Relaxed structures: Fm-3m Co2FeGa(100) on P-3m1 Ba3MgNb2O9(01-11)

3 cells of Co2FeGa(100) on 1 of Ba3MgNb2O9(01-11), with [001] along [2-1-10]; the film is strained by +2.1% and +1.9% in the plane and −2.2% along its normal. The learned potential PET-MAD placed the film on the substrate, for up to three pairs of terminations. DFT then relaxed up to 6 Å on each side of the interface, with the rest of the substrate held and the rest of the film rigid, and the same atoms of each slab alone.

The interface (15 Ba, 30 Co, 15 Fe, 15 Ga, 5 Mg, 10 Nb and 45 O atoms), relaxed in r2SCAN+rVV10:
135
Lattice="5.7618 0 0 2.8809 8.655 0 0 0 46.08" pbc="T T F"
O 5.761 8.629 6.642
Ba 2.885 2.678 6.817
O 5.761 2.832 6.777
O 2.881 5.715 6.788
Ba 5.766 5.959 6.81
Ba 2.886 8.606 6.847
Nb 5.764 2.818 8.703
Mg 5.763 8.635 8.74
O 1.397 1.469 8.768
O 4.365 1.47 8.768
O 4.331 4.281 8.756
O 7.187 4.285 8.754
Nb 2.883 5.786 8.764
O 4.286 7.128 8.757
O 7.24 7.128 8.758
O 2.881 5.702 10.735
Ba 2.884 2.869 10.836
O 5.762 2.853 10.818
Ba 5.764 5.744 10.826
Ba 2.882 8.611 10.818
O 5.761 8.639 10.884
O 4.36 4.245 12.844
O 7.163 4.245 12.844
Nb 5.762 8.554 12.803
O 1.441 1.414 12.855
O 4.321 1.414 12.855
Nb 5.762 2.929 12.906
Mg 2.881 5.741 12.855
O 4.36 7.238 12.865
O 7.163 7.238 12.865
O 5.762 2.845 14.827
Ba 2.881 2.86 14.893
Ba 5.762 5.746 14.894
Ba 2.881 8.63 14.893
O 5.762 8.63 14.893
O 2.881 5.761 14.959
O 1.48 1.368 16.921
O 4.282 1.368 16.921
Mg 5.762 2.865 16.932
O 1.479 4.361 16.942
O 4.282 4.361 16.942
Nb 2.881 5.677 16.881
O 4.321 7.192 16.932
O 7.202 7.192 16.932
Nb 2.881 0.052 16.983
O 5.762 8.623 18.904
Ba 2.881 2.869 18.971
O 5.762 2.884 19.036
O 2.881 5.754 18.97
Ba 5.762 5.754 18.97
Ba 2.881 8.638 18.97
O 1.399 1.489 21.035
O 4.362 1.489 21.037
Nb 5.76 2.81 20.965
O 1.438 4.315 21.006
O 4.319 4.316 20.991
Nb 2.883 5.83 21.033
O 4.282 7.147 20.995
O 7.245 7.144 20.986
Mg 5.765 8.641 21.027
O 2.885 5.733 22.951
Ba 2.877 2.853 23.061
O 5.743 2.912 23.068
Ba 5.764 5.777 23.062
O 5.784 8.632 23.138
Ba 2.886 8.653 23.065
Mg 2.881 5.755 24.922
O 1.434 1.435 25.051
O 4.328 1.437 25.079
O 4.314 4.308 25.069
O 7.179 4.291 25.066
O 4.343 7.227 25.086
O 7.214 7.21 25.063
Nb 5.77 8.576 25.099
Nb 5.755 2.95 25.154
Fe 1.445 1.432 27.018
Fe 4.326 4.315 27.046
Fe 7.199 7.21 27.046
Ga 4.324 1.425 27.105
Ga 1.488 4.358 27.081
Ga 4.288 7.162 27.085
Co 5.773 2.887 28.316
Co 5.753 8.636 28.327
Co 2.885 2.873 28.389
Co 2.884 5.761 28.372
Co 5.766 5.757 28.39
Co 2.89 8.643 28.391
Ga 1.442 1.435 29.779
Fe 4.326 1.432 29.815
Fe 1.441 4.313 29.814
Ga 4.328 4.313 29.786
Fe 4.328 7.204 29.814
Ga 7.202 7.206 29.787
Co 2.883 2.872 31.162
Co 5.765 2.873 31.155
Co 2.884 5.76 31.159
Co 5.765 5.759 31.164
Co 2.886 8.646 31.162
Co 5.765 8.648 31.155
Fe 1.444 1.432 32.553
Ga 4.325 1.432 32.553
Ga 1.444 4.317 32.553
Fe 4.325 4.317 32.553
Ga 4.325 7.202 32.553
Fe 7.206 7.202 32.553
Co 2.885 2.874 33.935
Co 5.766 2.874 33.935
Co 2.885 5.759 33.935
Co 5.766 5.759 33.935
Co 2.885 8.644 33.935
Co 5.766 8.644 33.935
Ga 1.444 1.432 35.318
Fe 4.325 1.432 35.318
Fe 1.444 4.317 35.318
Ga 4.325 4.317 35.318
Fe 4.325 7.202 35.318
Ga 7.206 7.202 35.318
Co 2.885 2.874 36.7
Co 5.766 2.874 36.7
Co 2.885 5.759 36.7
Co 5.766 5.759 36.7
Co 2.885 8.644 36.7
Co 5.766 8.644 36.7
Fe 1.444 1.432 38.082
Ga 4.325 1.432 38.082
Ga 1.444 4.317 38.082
Fe 4.325 4.317 38.082
Ga 4.325 7.202 38.082
Fe 7.206 7.202 38.082
Co 2.885 2.874 39.464
Co 5.766 2.874 39.464
Co 2.885 5.759 39.464
Co 5.766 5.759 39.464
Co 2.885 8.644 39.464
Co 5.766 8.644 39.464

The slab of P-3m1 Ba3MgNb2O9(01-11) alone (15 Ba, 5 Mg, 10 Nb and 45 O atoms), relaxed in r2SCAN+rVV10:
75
Lattice="5.7618 0 0 2.8809 8.655 0 0 0 32" pbc="T T F"
O 5.761 8.629 6.774
Ba 2.885 2.678 6.95
O 5.761 2.832 6.91
O 2.881 5.715 6.92
Ba 5.766 5.959 6.942
Ba 2.886 8.606 6.979
Nb 5.764 2.818 8.836
O 1.397 1.469 8.9
O 4.365 1.47 8.9
O 4.331 4.281 8.888
O 7.187 4.285 8.887
Nb 2.883 5.786 8.896
O 4.286 7.128 8.889
O 7.24 7.128 8.89
Mg 5.763 8.635 8.872
O 2.881 5.702 10.867
Ba 2.884 2.869 10.969
O 5.762 2.853 10.951
Ba 5.764 5.744 10.959
Ba 2.882 8.611 10.95
O 5.761 8.639 11.016
Nb 5.762 8.554 12.936
O 1.441 1.414 12.987
O 4.321 1.414 12.987
Nb 5.762 2.929 13.038
O 4.36 4.245 12.976
O 7.163 4.245 12.976
Mg 2.881 5.741 12.987
O 4.36 7.238 12.998
O 7.163 7.238 12.998
O 5.762 2.845 14.96
Ba 2.881 2.86 15.025
Ba 5.762 5.746 15.026
Ba 2.881 8.63 15.026
O 5.762 8.63 15.026
O 2.881 5.761 15.091
Nb 2.881 5.677 17.013
Nb 2.881 0.052 17.115
O 1.48 1.368 17.053
O 4.282 1.368 17.053
Mg 5.762 2.865 17.064
O 1.479 4.361 17.075
O 4.282 4.361 17.075
O 4.321 7.192 17.064
O 7.202 7.192 17.064
O 5.762 8.623 19.037
Ba 2.881 2.869 19.103
O 2.881 5.754 19.103
Ba 5.762 5.754 19.103
Ba 2.881 8.638 19.102
O 5.762 2.884 19.169
Nb 5.762 2.81 21.057
O 4.328 4.309 21.149
O 7.194 4.309 21.149
O 4.28 7.144 21.134
O 7.244 7.143 21.133
Mg 5.762 8.648 21.134
O 1.395 1.497 21.16
O 4.366 1.497 21.16
Nb 2.881 5.837 21.205
O 2.881 5.736 23.123
O 2.881 0.03 23.231
O 5.761 2.874 23.215
Ba 2.881 2.9 23.266
Ba 5.762 5.781 23.285
Ba 2.881 8.624 23.282
Nb 5.762 2.936 25.116
Nb 5.762 8.6 25.092
O 1.431 1.447 25.233
O 4.328 1.447 25.233
O 4.387 4.234 25.216
O 7.135 4.235 25.216
Mg 2.881 5.764 25.195
O 4.382 7.299 25.201
O 7.141 7.299 25.202

The strained slab of Fm-3m Co2FeGa(100) alone (30 Co, 15 Fe and 15 Ga atoms), relaxed in r2SCAN+rVV10:
60
Lattice="5.7618 0 0 2.8809 8.655 0 0 0 25.6" pbc="T T F"
Fe 1.446 1.427 6.631
Ga 4.325 1.427 6.55
Ga 1.444 4.312 6.55
Fe 4.326 4.312 6.631
Ga 4.325 7.197 6.55
Fe 7.207 7.197 6.631
Co 2.886 2.87 7.871
Co 5.766 2.869 7.868
Co 2.885 5.755 7.868
Co 5.767 5.755 7.871
Co 2.886 8.64 7.871
Co 5.766 8.639 7.868
Ga 1.445 1.427 9.341
Ga 4.326 4.312 9.341
Ga 7.207 7.197 9.341
Fe 4.326 1.427 9.36
Fe 1.445 4.312 9.36
Fe 4.326 7.197 9.36
Co 2.886 2.87 10.701
Co 5.767 2.87 10.698
Co 2.885 5.755 10.698
Co 5.766 5.755 10.701
Co 2.886 8.64 10.701
Co 5.767 8.64 10.698
Fe 1.445 1.427 12.109
Ga 4.326 1.427 12.109
Ga 1.445 4.312 12.109
Fe 4.326 4.312 12.109
Ga 4.326 7.197 12.109
Fe 7.207 7.197 12.109
Co 2.886 2.87 13.491
Co 5.767 2.87 13.491
Co 2.886 5.755 13.491
Co 5.766 5.755 13.491
Co 2.886 8.64 13.491
Co 5.767 8.64 13.491
Ga 1.445 1.427 14.873
Fe 4.326 1.427 14.873
Fe 1.445 4.312 14.873
Ga 4.326 4.312 14.873
Fe 4.326 7.197 14.873
Ga 7.207 7.197 14.873
Co 2.886 2.87 16.256
Co 5.767 2.87 16.256
Co 2.886 5.755 16.256
Co 5.766 5.755 16.256
Co 2.886 8.64 16.256
Co 5.767 8.64 16.256
Fe 1.445 1.427 17.638
Ga 4.326 1.427 17.638
Ga 1.445 4.312 17.638
Fe 4.326 4.312 17.638
Ga 4.326 7.197 17.638
Fe 7.207 7.197 17.638
Co 2.886 2.87 19.02
Co 5.767 2.87 19.02
Co 2.886 5.755 19.02
Co 5.766 5.755 19.02
Co 2.886 8.64 19.02
Co 5.767 8.64 19.02

The interface (15 Ba, 30 Co, 15 Fe, 15 Ga, 5 Mg, 10 Nb and 45 O atoms), relaxed in r2SCAN+rVV10:
135
Lattice="5.7618 0 0 2.8809 8.655 0 0 0 46.08" pbc="T T F"
O 5.761 8.629 6.678
O 5.761 2.832 6.814
O 2.881 5.715 6.824
Ba 5.766 5.959 6.846
Ba 2.885 2.678 6.854
Ba 2.886 8.606 6.883
Nb 5.764 2.818 8.74
O 1.397 1.469 8.804
O 4.365 1.47 8.804
O 4.331 4.281 8.792
O 7.187 4.285 8.791
Nb 2.883 5.786 8.8
O 4.286 7.128 8.793
O 7.24 7.128 8.794
Mg 5.763 8.635 8.777
O 2.881 5.702 10.771
Ba 2.884 2.869 10.873
O 5.762 2.853 10.855
Ba 5.764 5.744 10.863
Ba 2.882 8.611 10.854
O 5.761 8.639 10.921
Nb 5.762 8.554 12.84
O 1.441 1.414 12.891
O 4.321 1.414 12.891
Nb 5.762 2.929 12.942
O 4.36 4.245 12.881
O 7.163 4.245 12.881
Mg 2.881 5.741 12.891
O 4.36 7.238 12.902
O 7.163 7.238 12.902
O 5.762 2.845 14.864
Ba 2.881 2.86 14.929
Ba 5.762 5.746 14.93
Ba 2.881 8.63 14.93
O 5.762 8.63 14.93
O 2.881 5.761 14.996
Nb 2.881 5.677 16.917
Nb 2.881 0.052 17.02
O 1.48 1.368 16.958
O 4.282 1.368 16.958
Mg 5.762 2.865 16.968
O 1.479 4.361 16.979
O 4.282 4.361 16.979
O 4.321 7.192 16.968
O 7.202 7.192 16.968
O 5.762 8.623 18.941
Ba 2.881 2.869 19.007
O 2.881 5.754 19.007
Ba 5.762 5.754 19.007
Ba 2.881 8.638 19.006
O 5.762 2.884 19.073
Nb 5.763 2.81 21.001
O 1.441 4.314 21.036
O 4.321 4.315 21.037
O 4.279 7.145 21.028
O 7.242 7.144 21.029
O 1.399 1.489 21.068
O 4.363 1.489 21.07
Nb 2.881 5.83 21.076
Mg 5.76 8.64 21.067
O 2.88 5.735 22.993
Ba 2.886 2.859 23.083
O 5.767 2.908 23.103
Ba 5.761 5.782 23.101
Ba 8.636 8.647 23.089
O 5.755 8.634 23.178
Mg 2.88 5.756 24.993
O 1.433 1.438 25.062
O 4.327 1.439 25.075
O 4.337 4.288 25.085
O 7.192 4.302 25.079
O 4.325 7.219 25.085
O 7.189 7.232 25.091
Nb 5.781 2.924 25.202
Nb 5.74 8.605 25.152
Co 1.438 1.439 26.999
Co 4.318 1.436 26.953
Co 4.321 4.304 26.971
Co 7.196 4.319 26.967
Co 4.325 7.21 26.973
Co 7.2 7.223 26.977
Fe 5.764 2.878 28.335
Fe 2.879 5.765 28.311
Fe 5.756 8.65 28.333
Ga 0.019 0.014 28.365
Ga 2.859 2.861 28.364
Ga 5.76 5.764 28.378
Co 1.439 1.437 29.724
Co 4.32 1.437 29.699
Co 1.442 4.322 29.701
Co 4.311 4.32 29.696
Co 4.317 7.206 29.701
Co 7.208 7.208 29.697
Fe 2.88 2.879 31.108
Ga 5.757 2.884 31.097
Ga 2.879 5.764 31.097
Fe 5.76 5.764 31.105
Ga 5.763 8.644 31.097
Fe 8.64 8.649 31.108
Co 1.439 1.437 32.478
Co 4.32 1.437 32.478
Co 1.439 4.322 32.478
Co 4.32 4.322 32.478
Co 4.32 7.207 32.478
Co 7.201 7.207 32.478
Ga 2.879 2.879 33.86
Fe 5.76 2.879 33.86
Fe 2.879 5.764 33.86
Ga 5.76 5.764 33.86
Ga 2.879 8.649 33.86
Fe 5.76 8.649 33.86
Co 1.439 1.437 35.242
Co 4.32 1.437 35.242
Co 1.439 4.322 35.242
Co 4.32 4.322 35.242
Co 4.32 7.207 35.242
Co 7.201 7.207 35.242
Fe 2.879 2.879 36.624
Ga 5.76 2.879 36.624
Ga 2.879 5.764 36.624
Fe 5.76 5.764 36.624
Fe 2.879 8.649 36.624
Ga 5.76 8.649 36.624
Co 1.439 1.437 38.007
Co 4.32 1.437 38.007
Co 1.439 4.322 38.007
Co 4.32 4.322 38.007
Co 4.32 7.207 38.007
Co 7.201 7.207 38.007
Ga 2.879 2.879 39.389
Fe 5.76 2.879 39.389
Fe 2.879 5.764 39.389
Ga 5.76 5.764 39.389
Ga 2.879 8.649 39.389
Fe 5.76 8.649 39.389

The strained slab of Fm-3m Co2FeGa(100) alone (30 Co, 15 Fe and 15 Ga atoms), relaxed in r2SCAN+rVV10:
60
Lattice="5.7618 0 0 2.8809 8.655 0 0 0 25.6" pbc="T T F"
Co 1.439 1.436 6.475
Co 4.32 1.437 6.474
Co 1.439 4.322 6.474
Co 4.32 4.321 6.475
Co 4.32 7.207 6.474
Co 7.201 7.206 6.475
Ga 2.879 2.879 7.921
Ga 5.76 5.764 7.921
Ga 2.879 8.649 7.921
Fe 5.761 2.879 7.994
Fe 2.88 5.764 7.994
Fe 5.761 8.649 7.994
Co 1.439 1.436 9.332
Co 4.32 1.437 9.331
Co 1.439 4.322 9.331
Co 4.32 4.321 9.332
Co 4.32 7.207 9.331
Co 7.201 7.206 9.332
Fe 2.88 2.879 10.723
Ga 5.761 2.879 10.739
Ga 2.88 5.764 10.739
Fe 5.76 5.764 10.723
Fe 2.879 8.649 10.723
Ga 5.761 8.649 10.739
Co 1.439 1.437 12.109
Co 4.32 1.437 12.109
Co 1.439 4.322 12.109
Co 4.32 4.322 12.109
Co 4.32 7.207 12.109
Co 7.201 7.207 12.109
Ga 2.88 2.879 13.491
Fe 5.761 2.879 13.491
Fe 2.88 5.764 13.491
Ga 5.761 5.764 13.491
Ga 2.88 8.649 13.491
Fe 5.761 8.649 13.491
Co 1.439 1.437 14.873
Co 4.32 1.437 14.873
Co 1.439 4.322 14.873
Co 4.32 4.322 14.873
Co 4.32 7.207 14.873
Co 7.201 7.207 14.873
Fe 2.88 2.879 16.256
Ga 5.761 2.879 16.256
Ga 2.88 5.764 16.256
Fe 5.761 5.764 16.256
Fe 2.88 8.649 16.256
Ga 5.761 8.649 16.256
Co 1.439 1.437 17.638
Co 4.32 1.437 17.638
Co 1.439 4.322 17.638
Co 4.32 4.322 17.638
Co 4.32 7.207 17.638
Co 7.201 7.207 17.638
Ga 2.88 2.879 19.02
Fe 5.761 2.879 19.02
Fe 2.88 5.764 19.02
Ga 5.761 5.764 19.02
Ga 2.88 8.649 19.02
Fe 5.761 8.649 19.02
